Relaxed structures from a DFT study of the 180° domain wall on (11-20) in wurtzite Al0.500Mg0.250Hf0.250N

They can include metastable forms and reference structures, such as a clean host or a free molecule. Learned potentials proposed many of the starting structures, and made any amorphous part.

The alloy with the wall at one place (60 Al, 30 Hf, 30 Mg and 120 N atoms), relaxed in r2SCAN+rVV10:
240
Lattice="9.9615 0 -0.0055 0 11.4936 -0.0057 -0.014 2.8601 24.9457" pbc="T T T"
N 7.749 3.179 0.728
N 7.786 8.871 0.724
Hf 9.933 3.116 0.838
Al 7.217 5.003 0.759
N 5.207 10.659 0.814
Mg 7.264 10.819 0.771
N 2.489 3.127 0.946
Al 2.185 5.088 0.909
N 5.303 5.185 0.881
N 2.699 9.021 0.879
Al 4.703 8.952 0.941
Mg 9.953 9.001 0.871
Al 2.271 10.899 0.883
N 0.342 10.972 0.857
Hf 4.623 3.22 0.979
N 0.319 5.117 0.978
N 7.776 5.894 2.327
N 0.215 2.015 2.512
Hf 7.347 2.049 2.484
N 2.846 5.941 2.463
Al 9.708 6.041 2.453
Al 4.742 6.086 2.45
N 9.952 7.841 2.531
N 5.269 7.923 2.52
Hf 7.496 7.973 2.473
Mg 4.751 11.641 2.488
Al 9.765 11.639 2.54
N 2.697 11.777 2.495
Al 2.127 2.025 2.582
N 5.305 2.185 2.613
Mg 2.12 7.978 2.552
N 7.85 11.594 2.646
N 5.293 4.94 4
N 2.756 3.014 4.127
Hf 2.136 4.979 4.122
Hf 7.486 4.992 4.147
N 0.077 5.083 4.099
Al 4.76 9.001 4.085
Al 2.231 10.888 4.113
Al 4.715 3.033 4.186
N 7.751 3.051 4.155
Mg 9.763 8.963 4.232
N 2.857 9.055 4.199
N 0.373 10.915 4.194
Mg 9.783 2.966 4.266
N 7.667 8.921 4.269
N 5.349 10.763 4.272
Al 7.229 10.777 4.266
N 5.214 7.954 5.692
N 2.872 11.82 5.695
Al 4.766 11.817 5.708
N 5.129 2.203 5.798
Hf 4.957 5.9 5.805
Hf 2.333 7.924 5.827
Al 7.199 7.985 5.766
N 7.846 11.649 5.825
Al 9.736 11.782 5.787
N 0.436 2.019 5.876
Al 2.256 2.134 5.853
Mg 7.226 2.115 5.878
N 2.846 5.847 5.863
N 7.472 6.096 5.945
N 0.399 7.94 5.868
Mg 9.691 6.057 5.972
N 7.503 8.94 7.346
N 5.302 10.927 7.317
Al 4.693 3.069 7.437
N 7.801 3.268 7.441
Al 7.249 10.857 7.374
N 2.749 3.143 7.532
Mg 9.854 3.14 7.452
N 5.328 4.887 7.496
Mg 9.727 8.948 7.453
Hf 4.967 8.963 7.488
N 0.298 10.904 7.483
Hf 2.307 10.895 7.462
Al 2.188 5.009 7.551
Al 7.232 4.985 7.563
N 0.361 5.124 7.638
N 2.861 8.855 7.616
N 5.416 2.243 8.983
N 2.732 6.094 9.018
Al 2.069 2.144 9.138
Hf 7.533 2.19 9.086
Mg 4.786 6.043 9.125
Hf 7.478 7.92 9.118
N 7.787 11.556 9.058
Mg 4.804 11.795 9.104
N 2.756 11.921 9.096
N 0.15 2.028 9.216
N 7.788 5.89 9.18
Al 9.755 5.975 9.16
Al 2.143 7.903 9.183
N 5.444 7.99 9.224
Al 9.748 11.677 9.151
N 0.163 7.893 9.264
N 2.82 8.826 10.63
Hf 4.902 3.152 10.722
Hf 2.272 5.062 10.747
Al 4.668 8.842 10.73
Al 7.263 10.777 10.713
N 2.753 2.988 10.807
N 7.601 3.27 10.803
Al 7.227 5.062 10.85
N 0.261 5.192 10.832
Al 9.809 8.935 10.841
N 7.876 8.985 10.805
N 5.348 10.615 10.76
N 0.209 10.771 10.791
Mg 2.284 10.81 10.79
Mg 9.737 3.144 10.889
N 5.299 5.137 10.877
N 5.28 7.867 12.301
N 7.648 11.698 12.283
Al 9.617 11.709 12.329
N 5.306 2.196 12.442
N 2.794 6.045 12.361
Al 4.673 6.049 12.396
Mg 2.282 7.96 12.365
Hf 4.992 11.719 12.446
Al 2.2 2.032 12.481
Mg 7.522 2.217 12.539
N 7.806 5.904 12.475
Al 9.775 6.009 12.455
N 0.067 7.948 12.521
Hf 7.413 7.905 12.467
N 0.261 2.017 12.582
N 2.904 11.78 12.553
N 9.891 4.942 14.011
N 4.866 5.156 13.987
N 9.892 10.74 13.99
N 2.428 2.992 14.139
Al 0.455 3.136 14.124
Al 0.474 8.938 14.104
Mg 7.722 10.845 14.118
Hf 5.219 3.24 14.189
Al 7.959 4.962 14.192
Mg 2.701 5.104 14.173
Hf 4.971 8.865 14.16
N 7.109 8.898 14.21
N 2.531 8.987 14.241
Al 2.851 10.892 14.209
N 7.275 3.244 14.332
N 4.854 10.918 14.373
N 9.725 2.291 15.676
N 9.751 8.078 15.655
Hf 0.302 11.837 15.679
Al 2.872 2.223 15.802
Al 7.849 2.332 15.847
Mg 5.242 5.943 15.779
N 7.422 5.863 15.796
Mg 0.377 5.998 15.784
N 2.385 11.819 15.81
N 7.295 11.994 15.81
N 2.42 6.152 15.928
Al 2.909 7.921 15.906
N 4.859 7.941 15.887
Hf 7.692 7.861 15.855
Al 5.381 11.914 15.889
N 4.782 2.188 15.974
N 2.345 3.196 17.319
N 4.751 4.881 17.438
Al 2.841 5.058 17.365
N 2.366 9.059 17.354
Al 3.007 10.863 17.404
N 9.659 10.855 17.379
Al 5.394 3.135 17.521
Mg 0.272 3.254 17.47
Al 7.918 5.048 17.456
Hf 0.326 8.898 17.471
Hf 7.597 10.888 17.507
N 4.988 11.001 17.494
N 7.344 3.16 17.552
N 9.729 5.202 17.553
Mg 5.23 8.929 17.614
N 7.458 8.832 17.651
N 2.402 11.739 18.916
N 2.338 5.881 19.041
Hf 2.721 2.206 19.061
N 4.83 2.239 19.135
Al 0.414 5.982 19.07
Hf 5.232 6.011 19.076
N 7.327 6.087 19.066
Mg 0.341 11.771 19.1
Al 7.946 2.225 19.176
N 4.753 7.886 19.194
N 9.846 7.854 19.228
Mg 2.753 7.967 19.225
Al 5.333 11.882 19.168
N 9.828 2.247 19.267
Al 7.896 7.947 19.277
N 7.304 11.892 19.252
N 9.909 5.025 20.684
Mg 2.861 10.712 20.668
Al 7.836 10.749 20.741
N 9.741 10.669 20.724
N 4.907 10.947 20.695
Al 5.361 3.119 20.762
N 7.275 3.075 20.77
Al 0.327 3.173 20.805
N 4.827 4.934 20.804
Hf 7.852 5.07 20.796
Mg 5.294 8.893 20.848
N 7.373 8.909 20.805
N 2.226 3.087 20.922
Hf 2.75 5.078 20.87
Al 0.38 8.821 20.906
N 2.235 8.814 21.025
Hf 0.376 11.857 22.271
N 7.396 11.864 22.337
N 4.735 13.768 22.294
Al 7.838 7.933 22.408
N 9.656 7.974 22.368
Hf 5.249 11.822 22.434
N 2.434 11.922 22.425
N 9.74 13.838 22.429
Mg 0.327 6.098 22.458
N 7.383 6.067 22.492
Al 2.912 7.94 22.542
Al 2.878 13.779 22.513
Al 7.836 13.795 22.458
N 2.406 6.076 22.604
Mg 5.275 6.083 22.577
N 4.759 8.036 22.605
N 7.348 3.259 23.935
Al 7.878 5.011 23.992
Mg 0.327 8.783 24.042
Hf 7.93 10.725 24.009
N 0.057 10.836 23.978
Al 0.34 3.164 24.12
N 2.304 3.18 24.072
Mg 5.269 3.171 24.123
N 9.801 4.947 24.05
Al 2.779 5.014 24.107
N 7.277 8.776 24.07
Al 5.289 8.881 24.107
Hf 2.665 10.755 24.15
N 2.418 8.742 24.223
N 4.816 10.738 24.214
N 4.665 5.095 24.25

The alloy with the wall at one place (60 Al, 30 Hf, 30 Mg and 120 N atoms), relaxed in r2SCAN+rVV10:
240
Lattice="9.9615 0 0 0 11.4936 0 0.0136 2.774 24.9513" pbc="T T T"
N 9.818 4.99 0.647
N 5.412 5.157 0.737
N 0.348 10.71 0.702
Al 9.643 3.152 0.819
Al 7.592 5.015 0.831
Al 9.759 8.92 0.791
Mg 7.4 10.94 0.814
N 2.937 3.081 0.87
Hf 5.034 3.208 0.892
Mg 2.2 5.015 0.926
Hf 4.88 8.913 0.916
N 7.767 8.918 0.914
Al 2.324 10.803 0.857
N 7.599 3.116 0.99
N 2.826 8.974 0.986
N 5.227 10.921 1.023
Hf 9.929 0.424 2.371
Al 2.301 2.309 2.434
N 0.424 2.395 2.395
N 0.214 8.029 2.374
N 2.698 0.348 2.483
N 7.895 0.478 2.523
N 7.747 5.866 2.534
Mg 9.868 5.934 2.483
Mg 4.725 6.011 2.478
Al 2.192 7.933 2.472
Al 4.658 0.352 2.566
Al 7.25 2.262 2.632
N 2.637 6.133 2.598
Hf 7.425 7.846 2.637
N 5.405 7.966 2.59
N 5.324 2.121 2.676
N 2.849 3.236 4.031
N 5.382 4.897 4.106
Al 7.267 4.951 4.102
Al 2.192 5.143 4.119
N 2.447 8.976 4.086
N 0.341 10.949 4.109
Al 2.278 10.864 4.102
N 5.252 10.956 4.121
Al 4.781 3.144 4.166
Mg 9.779 3.233 4.231
Mg 4.609 8.943 4.229
Hf 7.29 10.882 4.163
N 7.697 3.11 4.26
N 0.357 5.168 4.299
Hf 0.141 8.893 4.251
N 7.916 8.918 4.364
N 2.886 11.723 5.647
N 7.698 6.07 5.715
Hf 2.427 2.207 5.808
N 5.172 2.217 5.833
Al 7.158 2.198 5.824
N 2.87 5.879 5.774
Hf 4.915 5.983 5.762
Al 9.675 6.027 5.762
N 5.4 7.932 5.807
Al 4.781 11.785 5.761
Mg 9.752 11.85 5.843
Al 7.256 7.986 5.919
N 7.662 11.859 5.877
N 0.452 2.259 5.985
N 0.207 7.813 5.982
Mg 2.326 7.904 5.96
Mg 2.295 10.636 7.34
N 5.343 10.9 7.325
N 7.816 2.991 7.441
N 0.062 4.996 7.377
N 0.222 10.654 7.401
Al 7.254 10.797 7.418
Al 4.818 3.143 7.496
Al 9.716 3.124 7.462
N 5.376 4.929 7.477
Hf 7.455 5.045 7.529
Hf 2.157 5.078 7.514
Al 9.704 8.825 7.54
N 7.747 8.914 7.537
N 2.916 3.155 7.644
Mg 4.797 8.851 7.566
N 2.81 8.766 7.684
N 5.36 2.182 8.968
Hf 0.021 11.834 8.982
Hf 4.782 11.78 9.048
N 7.754 11.822 9.007
Al 7.259 2.22 9.088
N 0.363 2.398 9.106
Al 2.137 7.917 9.143
N 0.256 7.995 9.067
N 2.648 11.932 9.114
Al 2.278 2.317 9.225
Mg 4.827 6.091 9.162
N 7.7 6.088 9.234
Mg 9.849 6.078 9.188
Al 7.24 7.92 9.172
N 2.55 6.007 9.257
N 5.395 7.996 9.292
N 7.447 3.207 10.635
Al 2.886 4.984 10.835
Al 7.897 4.986 10.766
Hf 7.834 10.787 10.813
N 9.923 10.851 10.767
Mg 5.348 3.102 10.855
Al 0.365 3.169 10.934
N 2.337 3.179 10.897
N 4.729 5.01 10.859
N 9.807 4.974 10.909
N 2.347 8.703 10.894
Mg 0.204 8.785 10.865
N 7.392 8.805 10.934
Al 5.355 8.877 10.863
Hf 2.59 10.725 10.865
N 4.868 10.729 10.886
Mg 7.86 2.246 12.43
N 7.324 5.975 12.367
N 7.213 11.763 12.439
N 4.746 2.005 12.451
Al 2.89 2.169 12.482
N 9.905 2.304 12.512
Hf 0.44 5.954 12.544
Hf 5.223 6.012 12.459
Al 7.857 7.831 12.47
Al 2.889 7.925 12.45
N 4.788 8.066 12.492
N 2.399 11.827 12.473
Al 5.278 11.762 12.502
N 2.551 5.967 12.569
N 9.7 7.863 12.634
Mg 0.352 11.842 12.591
N 2.283 8.823 13.98
N 2.39 3.1 14.137
N 9.781 4.875 14.133
N 7.225 8.701 14.073
Al 0.384 8.89 14.079
Al 5.324 8.872 14.101
N 9.661 10.616 14.125
Mg 2.924 10.834 14.146
Mg 5.284 2.932 14.169
Al 0.417 3.043 14.155
Al 2.988 4.879 14.198
Hf 7.737 4.89 14.171
N 4.898 5.014 14.225
N 5.094 10.76 14.197
Hf 7.665 10.778 14.166
N 7.316 2.977 14.307
Hf 2.656 7.777 15.699
N 4.824 7.817 15.659
N 0.038 7.871 15.686
Mg 0.303 11.813 15.728
Al 2.899 2.182 15.773
N 9.769 2.288 15.795
N 2.504 5.782 15.776
Al 5.296 5.893 15.834
N 7.206 5.989 15.825
Hf 7.96 7.853 15.815
Al 5.348 11.795 15.826
N 2.368 11.881 15.795
Al 7.894 2.166 15.898
Mg 0.408 5.782 15.869
N 4.775 2.066 15.952
N 7.329 11.753 15.975
N 2.296 3.194 17.297
N 4.703 10.776 17.347
Al 5.403 3.098 17.402
Al 0.352 3.19 17.38
N 4.842 4.982 17.438
Hf 5.241 8.808 17.444
Hf 2.432 10.765 17.433
N 7.275 2.944 17.51
Mg 7.856 4.942 17.521
N 9.836 4.923 17.52
Al 2.889 4.994 17.479
N 2.511 8.675 17.517
N 7.379 8.932 17.548
N 0.061 10.749 17.495
Al 8.103 10.812 17.463
Mg 0.325 8.724 17.59
Al 8.013 2.167 19.046
N 4.704 2.259 18.979
Hf 5.235 11.812 19.041
N 7.392 11.761 18.983
Hf 2.642 2.258 19.084
N 9.963 2.253 19.109
N 2.502 5.927 19.135
Al 5.327 5.935 19.05
N 7.215 6.093 19.125
N 4.776 7.766 19.094
Mg 0.402 5.915 19.162
Al 2.878 7.765 19.155
Al 7.918 7.828 19.234
N 9.747 7.89 19.305
Mg 0.344 11.736 19.255
N 2.532 11.697 19.252
N 2.337 8.883 20.63
N 7.44 2.909 20.7
Hf 7.801 4.964 20.75
N 4.872 5.051 20.676
Hf 7.807 10.691 20.728
Mg 5.344 3.028 20.756
Al 0.369 3.131 20.803
N 2.28 3.268 20.789
Al 2.918 5.018 20.75
N 7.374 8.71 20.849
Al 0.378 8.834 20.765
Mg 5.313 8.796 20.796
Al 2.909 10.719 20.835
N 4.875 10.807 20.796
N 9.767 4.891 20.877
N 9.794 10.678 20.936
N 2.294 11.562 22.336
N 7.29 11.808 22.349
Hf 5.254 6.052 22.405
N 7.322 6.085 22.448
Al 8.041 7.839 22.418
N 9.956 7.958 22.43
Al 0.458 11.663 22.446
Al 5.338 11.696 22.396
N 4.795 13.429 22.393
Mg 2.761 13.547 22.403
Al 7.954 13.62 22.357
N 9.899 13.569 22.436
N 2.583 5.841 22.488
Hf 2.644 7.916 22.491
Mg 0.386 5.862 22.555
N 4.715 8.015 22.584
N 7.262 2.955 23.869
Hf 5.235 2.966 24.034
Al 0.511 3.057 24.044
N 7.434 8.702 24.018
N 5.246 10.712 24.043
Mg 7.86 4.886 24.091
N 4.851 4.963 24.059
Al 0.307 8.815 24.111
Al 5.481 8.816 24.085
Mg 2.682 10.735 24.112
Hf 7.687 10.731 24.06
N 9.818 10.752 24.08
N 2.485 3.082 24.218
Al 2.811 4.931 24.173
N 2.186 8.823 24.175
N 9.948 4.82 24.289

The alloy with the wall at one place (60 Al, 30 Hf, 30 Mg and 120 N atoms), relaxed in r2SCAN+rVV10:
240
Lattice="9.9615 0 0 0 11.4936 0 0.0136 2.774 24.9513" pbc="T T T"
N 9.821 4.989 0.652
N 5.414 5.155 0.739
N 0.347 10.714 0.714
Al 9.645 3.15 0.824
Al 7.594 5.014 0.832
Al 9.76 8.922 0.798
Mg 7.403 10.942 0.824
N 2.937 3.08 0.875
Hf 5.034 3.207 0.897
Mg 2.201 5.015 0.931
Hf 4.882 8.915 0.922
N 7.768 8.918 0.921
Al 2.324 10.804 0.866
N 7.6 3.115 0.995
N 2.827 8.976 0.993
N 5.228 10.923 1.032
Hf 9.932 0.422 2.388
Al 2.301 2.311 2.44
N 0.423 2.393 2.4
N 0.215 8.03 2.381
N 2.695 0.348 2.495
N 7.897 0.478 2.535
N 7.749 5.867 2.533
Mg 9.869 5.936 2.485
Mg 4.726 6.012 2.478
Al 2.192 7.935 2.478
Al 4.656 0.353 2.575
Al 7.249 2.262 2.638
N 2.64 6.136 2.601
Hf 7.426 7.847 2.644
N 5.407 7.968 2.596
N 5.324 2.122 2.683
N 2.851 3.242 4.033
N 5.381 4.901 4.107
Al 7.266 4.953 4.099
Al 2.195 5.146 4.122
N 2.448 8.976 4.092
N 0.337 10.945 4.132
Al 2.276 10.864 4.117
N 5.249 10.96 4.133
Al 4.781 3.147 4.171
Mg 9.774 3.238 4.231
Mg 4.61 8.946 4.232
Hf 7.29 10.885 4.175
N 7.692 3.112 4.266
N 0.36 5.174 4.302
Hf 0.14 8.891 4.26
N 7.918 8.921 4.37
N 7.71 6.077 5.702
N 2.872 11.725 5.664
Hf 2.415 2.212 5.808
N 5.168 2.217 5.84
Al 7.155 2.194 5.831
N 2.865 5.888 5.782
Hf 4.911 5.993 5.757
Al 9.688 6.031 5.767
N 5.41 7.941 5.81
Al 4.765 11.789 5.769
Al 7.267 7.989 5.927
Mg 9.755 11.846 5.876
N 7.663 11.856 5.892
N 0.443 2.262 5.973
N 0.21 7.821 6.002
Mg 2.329 7.921 5.969
N 5.336 10.921 7.337
N 7.819 2.985 7.446
N 0.066 4.994 7.389
Mg 2.271 10.67 7.388
Al 7.238 10.787 7.418
Al 9.722 3.11 7.462
Al 4.809 3.154 7.494
N 5.383 4.933 7.458
Hf 7.461 5.044 7.496
Hf 2.166 5.09 7.526
N 0.194 10.669 7.465
N 2.899 3.157 7.64
Al 9.729 8.818 7.577
Mg 4.801 8.867 7.558
N 7.753 8.906 7.552
N 2.816 8.793 7.683
N 5.39 2.242 8.99
N 0.347 2.344 9.108
Al 7.253 2.255 9.111
Al 2.194 7.909 9.143
N 0.341 7.972 9.097
Hf 4.79 11.823 9.056
N 7.66 11.807 9.056
Hf 9.802 11.798 9.056
N 2.728 11.948 9.114
Al 2.243 2.306 9.237
Mg 4.809 6.071 9.17
N 7.679 6.09 9.207
Mg 9.761 6.075 9.197
Al 7.206 7.938 9.193
N 2.672 6.009 9.26
N 5.383 8.014 9.306
N 7.846 3.232 10.606
Al 7.206 5.02 10.702
N 0.337 10.827 10.737
Mg 4.764 3.096 10.814
N 2.701 3.168 10.813
Al 9.737 3.162 10.816
N 0.355 4.948 10.81
Al 2.232 4.978 10.803
N 5.36 5.026 10.827
Al 4.705 8.79 10.787
N 7.736 8.779 10.849
Mg 9.782 8.835 10.798
Hf 7.211 10.722 10.798
Hf 2.359 10.758 10.808
N 2.807 8.699 10.859
N 5.083 10.716 10.871
N 7.65 6.015 12.349
N 5.228 1.997 12.382
Al 2.257 2.239 12.418
Mg 7.261 2.17 12.374
N 0.319 2.308 12.427
Hf 4.812 6.005 12.435
Hf 9.799 5.971 12.447
Al 2.232 7.847 12.421
Al 7.197 7.875 12.363
N 5.266 8.023 12.441
N 7.772 11.695 12.389
N 2.759 11.872 12.436
N 2.688 5.928 12.512
N 0.346 7.92 12.537
Al 4.715 11.8 12.514
Mg 9.899 11.813 12.493
N 2.409 8.833 14.016
N 9.662 4.857 14.122
N 7.284 8.723 14.081
Al 0.455 8.905 14.123
Al 5.315 8.902 14.105
Mg 5.235 2.895 14.16
Al 0.347 3.074 14.172
N 2.37 3.103 14.161
Al 2.947 4.861 14.204
Hf 7.565 4.861 14.189
N 4.949 5.003 14.226
N 9.763 10.614 14.189
Mg 2.828 10.832 14.187
N 5.077 10.779 14.167
Hf 7.745 10.769 14.162
N 7.325 2.927 14.316
Hf 2.699 7.766 15.71
N 4.855 7.816 15.664
N 0.048 7.854 15.669
Al 2.894 2.181 15.787
N 9.761 2.287 15.804
Mg 0.393 5.769 15.822
N 2.506 5.769 15.766
Hf 7.97 7.844 15.807
Mg 0.316 11.827 15.763
Al 5.363 11.787 15.807
N 2.365 11.89 15.828
Al 7.888 2.146 15.911
Al 5.288 5.897 15.856
N 7.19 5.988 15.856
N 4.769 2.058 15.956
N 7.341 11.742 15.978
N 2.295 3.192 17.306
N 4.714 10.77 17.344
Al 5.401 3.095 17.405
Al 0.353 3.194 17.384
N 4.829 4.978 17.446
N 7.273 2.944 17.518
Mg 7.872 4.94 17.528
N 9.856 4.934 17.508
Al 2.875 4.991 17.485
N 2.515 8.667 17.521
Hf 5.267 8.807 17.452
N 0.07 10.741 17.514
Hf 2.439 10.757 17.45
Al 8.112 10.805 17.468
Mg 0.33 8.711 17.585
N 7.399 8.925 17.55
N 4.707 2.256 18.983
Hf 5.241 11.809 19.04
N 7.396 11.758 18.988
Al 8.012 2.165 19.053
Hf 2.645 2.255 19.091
N 9.963 2.254 19.113
N 2.504 5.927 19.142
Al 5.329 5.93 19.055
N 7.22 6.088 19.131
N 4.783 7.765 19.097
Mg 0.406 5.915 19.162
Al 2.884 7.763 19.16
Al 7.927 7.824 19.237
N 9.755 7.887 19.308
Mg 0.347 11.735 19.266
N 2.538 11.694 19.262
N 2.342 8.882 20.635
N 7.442 2.906 20.708
N 4.874 5.049 20.681
Hf 7.81 10.689 20.734
Mg 5.346 3.024 20.762
Al 0.371 3.13 20.808
N 2.283 3.266 20.795
Al 2.921 5.016 20.755
Hf 7.802 4.961 20.756
Al 0.382 8.833 20.767
Mg 5.318 8.794 20.8
Al 2.917 10.717 20.844
N 4.882 10.807 20.8
N 9.769 4.889 20.879
N 7.379 8.708 20.851
N 9.796 10.677 20.945
N 2.297 11.561 22.343
Hf 5.256 6.051 22.41
Al 8.044 7.838 22.421
N 9.96 7.958 22.433
Al 5.341 11.696 22.401
N 7.293 11.807 22.356
N 4.797 13.429 22.401
Mg 2.763 13.546 22.41
Al 7.956 13.619 22.364
N 9.902 13.568 22.443
N 2.586 5.839 22.492
N 7.324 6.085 22.454
Hf 2.646 7.915 22.495
Al 0.461 11.661 22.454
Mg 0.388 5.861 22.557
N 4.718 8.014 22.588
N 7.265 2.954 23.877
Hf 5.238 2.965 24.041
N 7.436 8.701 24.021
N 5.248 10.712 24.049
Al 0.511 3.058 24.052
Mg 7.862 4.886 24.096
N 4.852 4.961 24.065
Al 0.31 8.814 24.115
Al 5.483 8.816 24.088
Mg 2.686 10.734 24.119
Hf 7.69 10.731 24.067
N 9.82 10.752 24.088
N 2.485 3.081 24.227
Al 2.811 4.93 24.178
N 2.189 8.823 24.18
N 9.95 4.821 24.292

The alloy with the wall at one place (60 Al, 30 Hf, 30 Mg and 120 N atoms), relaxed in r2SCAN+rVV10:
240
Lattice="9.9615 0 0 0 11.4936 0 0.0136 2.774 24.9513" pbc="T T T"
N 9.817 4.989 0.651
N 5.406 5.155 0.739
N 0.345 10.713 0.712
Al 9.642 3.15 0.825
Al 7.591 5.014 0.834
Al 9.757 8.921 0.796
Mg 7.399 10.941 0.822
N 2.934 3.078 0.874
Hf 5.032 3.206 0.895
Mg 2.202 5.015 0.929
Hf 4.878 8.914 0.919
N 7.765 8.917 0.919
Al 2.321 10.803 0.864
N 7.596 3.115 0.996
N 2.823 8.975 0.989
N 5.223 10.922 1.03
Hf 9.928 0.42 2.387
Al 2.298 2.309 2.438
N 0.42 2.391 2.4
N 0.21 8.029 2.379
N 2.691 0.345 2.494
N 7.893 0.476 2.534
N 7.744 5.865 2.536
Mg 9.867 5.934 2.486
Mg 4.723 6.011 2.481
Al 2.189 7.933 2.476
Al 4.652 0.351 2.575
Al 7.245 2.26 2.638
N 2.635 6.134 2.602
Hf 7.423 7.845 2.642
N 5.403 7.967 2.594
N 5.319 2.121 2.683
N 2.847 3.239 4.033
N 5.376 4.899 4.114
Al 7.261 4.95 4.103
Al 2.191 5.143 4.123
N 2.444 8.972 4.091
N 0.333 10.941 4.13
Al 2.272 10.861 4.115
N 5.246 10.958 4.133
Al 4.777 3.144 4.173
Mg 9.769 3.234 4.232
Mg 4.607 8.942 4.234
Hf 7.287 10.881 4.174
N 7.687 3.108 4.269
N 0.356 5.17 4.303
Hf 0.137 8.887 4.26
N 7.914 8.916 4.371
N 7.703 6.07 5.71
N 2.867 11.721 5.662
Hf 2.41 2.208 5.808
N 5.163 2.214 5.844
Al 7.15 2.189 5.833
N 2.864 5.883 5.782
Hf 4.909 5.989 5.767
Al 9.681 6.024 5.769
N 5.406 7.937 5.814
Al 4.76 11.785 5.77
Al 7.264 7.983 5.93
Mg 9.751 11.84 5.874
N 7.659 11.85 5.893
N 0.437 2.256 5.973
N 0.206 7.814 6.001
Mg 2.326 7.915 5.967
N 5.332 10.917 7.339
N 7.813 2.978 7.449
N 0.061 4.987 7.39
Mg 2.273 10.666 7.387
Al 7.232 10.778 7.417
Al 4.8 3.15 7.5
Al 9.717 3.104 7.461
N 5.374 4.929 7.475
Hf 7.449 5.036 7.505
Hf 2.164 5.086 7.527
N 0.192 10.661 7.461
N 2.891 3.152 7.641
Al 9.732 8.81 7.577
Mg 4.798 8.86 7.566
N 7.753 8.899 7.556
N 2.812 8.787 7.681
N 5.379 2.248 9.004
Hf 9.79 11.788 9.05
N 0.339 2.331 9.106
Al 7.242 2.254 9.115
Al 2.204 7.898 9.145
N 0.347 7.958 9.097
Hf 4.796 11.822 9.062
N 7.643 11.797 9.062
N 2.74 11.946 9.105
Al 2.239 2.297 9.24
Mg 4.82 6.062 9.21
N 7.66 6.081 9.22
Mg 9.743 6.07 9.188
Al 7.205 7.933 9.201
N 2.686 5.998 9.259
N 5.386 8.01 9.312
N 7.828 3.235 10.605
Al 7.205 5.03 10.735
N 0.358 10.818 10.714
Mg 4.757 3.091 10.845
N 2.687 3.152 10.821
Al 9.722 3.158 10.801
N 0.348 4.937 10.779
Al 2.222 4.961 10.782
N 2.83 8.685 10.85
Al 4.729 8.765 10.811
Mg 9.787 8.839 10.784
Hf 7.183 10.707 10.799
Hf 2.384 10.751 10.793
N 5.349 5.055 10.924
N 7.737 8.771 10.858
N 5.061 10.705 10.886
N 7.766 6.018 12.343
N 5.253 1.97 12.407
Mg 7.236 2.165 12.366
N 0.283 2.304 12.43
Hf 9.87 5.982 12.42
Al 2.247 7.897 12.435
Al 7.219 7.864 12.399
N 7.778 11.687 12.379
Mg 9.849 11.816 12.433
N 2.742 11.859 12.44
Al 2.215 2.243 12.454
N 2.578 5.927 12.512
Hf 4.701 5.987 12.528
N 0.408 7.959 12.543
N 5.322 7.996 12.495
Al 4.686 11.78 12.581
N 2.833 8.835 13.944
N 7.82 8.662 14.023
Al 4.736 8.938 14.047
Al 9.829 8.852 14.047
Mg 4.841 2.995 14.066
Al 9.719 2.994 14.122
N 2.675 3.082 14.084
Al 2.133 4.821 14.134
N 0.132 4.861 14.091
Hf 7.416 4.932 14.135
N 5.319 10.741 14.138
N 9.882 10.678 14.149
Mg 2.165 10.814 14.09
Hf 7.646 10.767 14.141
N 7.742 2.972 14.223
N 5.348 5.03 14.193
Al 2.895 2.181 15.745
N 2.447 5.771 15.735
Hf 2.542 7.765 15.677
N 4.868 7.796 15.659
N 0.114 7.882 15.698
Al 5.332 5.932 15.845
Mg 0.262 11.841 15.817
Al 5.374 11.794 15.771
N 2.344 11.89 15.795
N 4.81 2.067 15.914
Al 7.886 2.146 15.946
N 9.758 2.281 15.862
Mg 0.304 5.786 15.911
N 7.306 5.988 15.881
Hf 7.985 7.851 15.888
N 7.372 11.759 15.968
N 2.31 3.192 17.283
N 4.712 10.795 17.309
Al 5.389 3.099 17.38
Al 0.369 3.189 17.397
Al 2.881 4.999 17.442
N 4.839 4.993 17.411
Hf 5.216 8.807 17.423
Hf 2.486 10.776 17.416
N 7.256 2.952 17.519
N 2.543 8.68 17.505
N 0.04 10.742 17.528
Al 8.093 10.811 17.482
Mg 7.867 4.925 17.56
N 9.841 4.911 17.569
Mg 0.357 8.75 17.629
N 7.358 8.954 17.583
N 4.705 2.264 18.968
Al 5.32 5.936 19.045
Hf 5.232 11.816 19.026
N 7.381 11.776 18.988
Al 8.012 2.169 19.053
Hf 2.646 2.264 19.079
N 9.967 2.25 19.12
N 2.51 5.927 19.121
N 7.21 6.095 19.137
N 4.782 7.766 19.091
Mg 0.412 5.92 19.186
Al 2.891 7.764 19.151
Al 7.906 7.836 19.245
N 2.551 11.7 19.243
N 9.739 7.888 19.312
Mg 0.361 11.732 19.262
N 2.336 8.884 20.624
N 7.441 2.914 20.705
Al 2.921 5.019 20.744
N 4.871 5.052 20.672
Hf 7.804 10.697 20.727
Mg 5.345 3.027 20.752
Al 0.372 3.132 20.809
N 2.283 3.27 20.788
Hf 7.801 4.968 20.76
Al 0.374 8.837 20.77
Mg 5.315 8.798 20.792
Al 2.916 10.72 20.831
N 4.88 10.812 20.789
N 9.769 4.891 20.891
N 7.374 8.716 20.86
N 9.792 10.68 20.942
N 2.295 11.561 22.333
Hf 5.249 6.052 22.404
Al 8.039 7.842 22.425
N 9.955 7.96 22.434
Al 0.459 11.663 22.45
Al 5.338 11.698 22.394
N 7.29 11.81 22.352
N 4.795 13.432 22.393
Mg 2.76 13.548 22.404
Al 7.954 13.622 22.361
N 9.9 13.57 22.443
N 2.586 5.843 22.486
N 7.317 6.088 22.456
Hf 2.644 7.919 22.489
Mg 0.388 5.864 22.564
N 4.715 8.017 22.583
N 7.262 2.955 23.875
Hf 5.234 2.965 24.037
N 7.432 8.703 24.026
N 5.244 10.715 24.044
Al 0.509 3.058 24.051
Mg 7.858 4.887 24.096
N 4.849 4.962 24.061
Al 0.307 8.816 24.115
Al 5.479 8.817 24.087
Mg 2.684 10.736 24.112
Hf 7.686 10.733 24.063
N 9.818 10.754 24.085
N 2.483 3.081 24.223
Al 2.81 4.93 24.174
N 2.187 8.823 24.176
N 9.946 4.821 24.294
